Relaxed structures: P42/mnm IrO2(110) on I41/amd Mg2NF(001)

4 cells of IrO2(110) on 5 of Mg2NF(001), with [1-12] along [120]; the film is strained by +4.0% and +4.0% in the plane and −1.6% along its normal. The learned potential PET-MAD placed the film on the substrate, for up to three pairs of terminations. DFT then relaxed up to 6 Å on each side of the interface, with the rest of the substrate held and the rest of the film rigid, and the same atoms of each slab alone.

The interface (40 F, 32 Ir, 80 Mg, 40 N and 64 O atoms), relaxed in r2SCAN+rVV10:
256
Lattice="4.1561 8.3123 0 -8.3123 4.1561 0 0 0 44.8" pbc="T T F"
Mg -2.082 2.078 6.903
Mg -6.238 6.234 6.903
Mg -2.082 6.234 6.903
Mg 2.074 6.234 6.903
Mg -2.082 10.39 6.903
F -0.002 2.078 6.965
F -4.158 6.234 6.965
F -0.002 6.234 6.965
F -4.158 10.39 6.965
F -0.002 10.39 6.965
N -6.238 4.156 7.234
N -2.082 4.156 7.234
N 2.074 4.156 7.234
N -2.082 8.312 7.234
N 2.074 8.312 7.234
Mg -4.159 4.154 7.491
Mg -0.003 4.154 7.491
Mg -4.159 8.31 7.491
Mg -0.003 8.31 7.491
Mg 4.153 8.31 7.491
Mg -6.236 4.155 9.33
Mg -2.08 4.155 9.33
Mg 2.076 4.155 9.33
Mg -2.08 8.312 9.33
Mg 2.076 8.312 9.33
N -4.158 4.156 9.706
N -0.002 4.156 9.706
N -4.158 8.312 9.706
N -0.001 8.312 9.706
N 4.155 8.312 9.706
F -2.08 2.076 9.763
F -6.236 6.233 9.763
F -2.079 6.233 9.763
F 2.077 6.233 9.763
F -2.08 10.389 9.763
Mg -0.002 2.077 10.095
Mg -4.158 6.234 10.095
Mg -0.002 6.233 10.095
Mg -4.158 10.39 10.095
Mg -0.002 10.39 10.095
Mg 0 0 11.838
Mg -4.156 4.156 11.838
Mg 0 4.156 11.838
Mg -4.156 8.312 11.838
Mg 0 8.312 11.838
N -4.156 2.078 12.206
N 0 2.078 12.206
F -6.234 4.156 12.206
F -2.078 4.156 12.206
F 2.078 4.156 12.206
N -4.156 6.234 12.206
N 0 6.234 12.206
F -2.078 8.312 12.206
F 2.078 8.312 12.206
N -4.156 10.39 12.206
Mg -2.078 2.078 12.575
Mg -6.234 6.234 12.575
Mg -2.078 6.234 12.575
Mg 2.078 6.234 12.575
Mg -2.078 10.39 12.575
Mg -4.156 2.078 14.334
Mg 0 2.078 14.334
Mg -4.156 6.234 14.334
Mg 0 6.234 14.334
Mg -4.156 10.39 14.334
F 0 0 14.703
N -2.078 2.078 14.703
F -4.156 4.156 14.703
F 0 4.156 14.703
N -6.234 6.234 14.703
N -2.078 6.234 14.703
N 2.078 6.234 14.703
F -4.156 8.312 14.703
F 0 8.312 14.703
N -2.078 10.39 14.703
Mg -6.234 4.156 15.072
Mg -2.078 4.156 15.072
Mg 2.078 4.156 15.072
Mg -2.078 8.312 15.072
Mg 2.078 8.312 15.072
Mg -2.078 2.078 16.831
Mg -6.234 6.234 16.831
Mg -2.078 6.234 16.831
Mg 2.078 6.234 16.831
Mg -2.078 10.39 16.831
F -4.156 2.078 17.2
F 0 2.078 17.2
N -6.234 4.156 17.2
N -2.078 4.156 17.2
N 2.078 4.156 17.2
F -4.156 6.234 17.2
F 0 6.234 17.2
N -2.078 8.312 17.2
N 2.078 8.312 17.2
F -4.156 10.39 17.2
Mg 0 0 17.568
Mg -4.156 4.156 17.568
Mg 0 4.156 17.568
Mg -4.156 8.312 17.568
Mg 0 8.312 17.568
Mg -6.234 4.156 19.327
Mg -2.078 4.156 19.327
Mg 2.078 4.156 19.327
Mg -2.078 8.312 19.327
Mg 2.078 8.312 19.327
N 0 0 19.696
F -2.078 2.078 19.696
N -4.156 4.156 19.696
N 0 4.156 19.696
F -6.234 6.234 19.696
F -2.078 6.234 19.696
F 2.078 6.234 19.696
N -4.156 8.312 19.696
N 0 8.312 19.696
F -2.078 10.39 19.696
Mg -4.156 2.078 20.065
Mg 0 2.078 20.065
Mg -4.156 6.234 20.065
Mg 0 6.234 20.065
Mg -4.156 10.39 20.065
Mg -4.156 8.312 21.784
Mg 0.022 8.296 21.85
Mg -8.279 4.144 21.933
Mg -4.188 4.169 21.933
Mg -0.021 4.173 21.851
F 2.059 4.177 21.933
F -2.059 8.292 21.932
F -2.105 4.143 22.106
N 0 6.235 22.107
F 2.106 8.325 22.102
N -0.032 2.097 22.201
N -4.22 6.272 22.186
N -4.091 10.353 22.185
N 0.034 10.372 22.201
Mg -2.077 2.077 22.296
Mg 2.118 6.21 22.396
Mg -2.117 6.26 22.396
F -6.233 4.157 22.486
Mg -6.257 6.391 22.569
Mg -2.054 10.235 22.568
F -4.221 4.121 24.225
F -8.243 4.192 24.224
Mg 0.001 6.235 24.278
Mg -0.038 2.106 24.397
F -0.137 4.153 24.354
N 2.066 6.161 24.381
N -2.063 6.309 24.382
F 0.138 8.316 24.357
Mg 0.04 10.361 24.396
Mg -4.12 6.215 24.531
Mg -4.191 10.412 24.531
Mg -6.233 4.156 24.614
N -6.295 6.431 24.71
N -2.016 10.196 24.705
Mg -2.018 4.267 25.093
Mg 2.018 8.201 25.103
N -2.076 2.078 25.157
Mg 1.968 4.314 25.161
Mg -1.966 8.158 25.159
F -4.153 8.312 25.36
O -3.195 5.216 26.349
O 0.006 6.23 26.318
O 3.207 7.247 26.348
O -6.228 4.154 26.484
Ir -2.072 2.076 27.273
O -0.898 3.76 27.269
O 2.203 4.772 27.298
O -2.191 7.691 27.298
O 0.91 8.703 27.265
O -0.132 1.365 27.378
O -4.012 2.786 27.38
Ir 1.08 2.996 27.401
Ir -1.068 9.467 27.403
Ir -1.54 5.733 27.499
O -5.285 6.574 27.544
Ir 1.552 6.729 27.5
Ir -4.15 8.31 27.516
O -3.015 10.046 27.545
Ir -4.669 4.682 27.574
Ir -3.632 11.937 27.573
O -6.228 4.153 28.735
O -3.087 5.206 28.674
O 0.006 6.231 28.658
O 3.099 7.256 28.674
O -2.071 2.074 29.339
O 0.996 3.198 29.371
O -4.149 8.308 29.418
O -0.982 9.261 29.371
Ir -0.531 2.599 30.547
Ir 0.545 9.861 30.547
O 0.129 0.66 30.577
O -4.273 3.488 30.576
Ir -6.228 4.152 30.611
O -1.167 4.534 30.573
Ir -3.109 5.194 30.588
O 1.956 5.571 30.574
O -5.069 5.853 30.589
Ir 0.006 6.23 30.578
O -1.944 6.889 30.575
Ir 3.122 7.265 30.588
Ir -5.719 7.795 30.568
O 1.18 7.926 30.574
Ir -2.579 8.822 30.568
O -3.23 10.763 30.588
O -2.071 2.074 31.741
O 1.046 3.113 31.741
O -4.149 8.308 31.741
O -1.032 9.347 31.741
O -6.228 4.15 32.514
O -3.111 5.189 32.514
O 0.006 6.228 32.514
O 3.123 7.267 32.514
O -0.119 1.406 33.701
Ir -2.074 2.072 33.697
O -4.026 2.737 33.699
Ir 1.043 3.111 33.697
O -0.909 3.776 33.699
Ir -4.669 4.67 33.695
O 2.208 4.815 33.699
Ir -1.552 5.709 33.695
O -5.314 6.602 33.701
Ir 1.566 6.748 33.695
O -2.197 7.641 33.701
Ir -4.152 8.306 33.697
O 0.92 8.68 33.701
Ir -1.035 9.345 33.697
O -2.987 10.01 33.699
Ir -3.63 11.943 33.695
O -6.225 4.144 34.856
O -3.108 5.183 34.856
O 0.009 6.222 34.856
O 3.126 7.261 34.856
O -2.077 2.073 35.629
O 1.04 3.112 35.629
O -4.155 8.307 35.629
O -1.038 9.346 35.629
Ir -6.235 4.15 36.76
Ir -3.118 5.189 36.76
Ir -0.001 6.228 36.76
Ir 3.116 7.267 36.76
O 0.129 0.651 36.89
Ir -0.519 2.594 36.852
O -4.282 3.495 36.889
O -1.165 4.534 36.889
O 1.952 5.573 36.889
O -5.066 5.847 36.89
O -1.949 6.886 36.89
Ir -5.714 7.789 36.852
O 1.168 7.925 36.89
Ir -2.597 8.829 36.852
Ir 0.52 9.867 36.852
O -3.243 10.768 36.889
O -2.078 2.076 37.951
O 1.039 3.115 37.951
O -4.156 8.31 37.951
O -1.039 9.349 37.951

The strained slab of P42/mnm IrO2(110) alone (32 Ir and 64 O atoms), relaxed in r2SCAN+rVV10:
96
Lattice="4.1561 8.3123 0 -8.3123 4.1561 0 0 0 25.6" pbc="T T F"
O -6.227 4.157 6.985
O -3.11 5.197 6.984
O 0.007 6.235 6.985
O 3.124 7.275 6.984
O -0.119 1.418 8.097
O -4.023 2.739 8.097
O -0.906 3.778 8.097
Ir -4.668 4.676 8.111
O 2.212 4.817 8.097
Ir -1.551 5.715 8.111
O -5.314 6.613 8.097
Ir 1.566 6.754 8.111
O -2.197 7.652 8.097
O 0.92 8.691 8.097
O -2.984 10.012 8.098
Ir -3.629 11.949 8.111
Ir -2.071 2.079 8.19
Ir 1.046 3.117 8.189
Ir -4.149 8.312 8.19
Ir -1.032 9.352 8.189
O -6.226 4.155 9.303
O -3.109 5.194 9.303
O 0.008 6.233 9.303
O 3.125 7.272 9.303
O -2.068 2.075 10.087
O 1.049 3.114 10.087
O -4.146 8.309 10.087
O -1.029 9.348 10.087
O 0.136 0.656 11.238
Ir -0.51 2.594 11.247
O -4.273 3.493 11.236
Ir -6.225 4.153 11.237
O -1.156 4.532 11.236
Ir -3.108 5.192 11.237
O 1.961 5.571 11.236
O -5.059 5.851 11.237
Ir 0.009 6.231 11.237
O -1.942 6.89 11.238
Ir 3.126 7.27 11.237
Ir -5.705 7.79 11.247
O 1.175 7.929 11.238
Ir -2.588 8.829 11.247
Ir 0.529 9.867 11.247
O -3.234 10.767 11.236
O -2.068 2.074 12.412
O 1.05 3.113 12.412
O -4.146 8.308 12.412
O -1.029 9.347 12.412
O -6.225 4.15 13.185
O -3.108 5.189 13.185
O 0.009 6.228 13.185
O 3.126 7.267 13.185
O -0.116 1.406 14.372
Ir -2.071 2.071 14.368
O -4.023 2.737 14.37
Ir 1.046 3.11 14.368
O -0.906 3.776 14.37
Ir -4.665 4.67 14.365
O 2.211 4.815 14.37
Ir -1.548 5.709 14.365
O -5.311 6.601 14.372
Ir 1.569 6.748 14.365
O -2.194 7.64 14.372
Ir -4.149 8.306 14.368
O 0.923 8.679 14.372
Ir -1.032 9.345 14.368
O -2.984 10.01 14.37
Ir -3.626 11.943 14.365
O -6.222 4.144 15.527
O -3.105 5.183 15.527
O 0.012 6.222 15.527
O 3.13 7.261 15.527
O -2.073 2.073 16.3
O 1.044 3.112 16.3
O -4.152 8.307 16.3
O -1.034 9.346 16.3
Ir -6.232 4.15 17.43
Ir -3.115 5.189 17.43
Ir 0.002 6.228 17.43
Ir 3.12 7.267 17.43
Ir -0.515 2.594 17.522
Ir -5.711 7.789 17.522
Ir -2.594 8.828 17.522
Ir 0.524 9.867 17.522
O 0.132 0.651 17.561
O -4.279 3.494 17.559
O -1.161 4.533 17.559
O 1.956 5.572 17.559
O -5.063 5.846 17.561
O -1.946 6.885 17.561
O 1.171 7.924 17.561
O -3.24 10.767 17.559
O -2.074 2.075 18.622
O 1.043 3.114 18.622
O -4.152 8.31 18.622
O -1.035 9.349 18.622
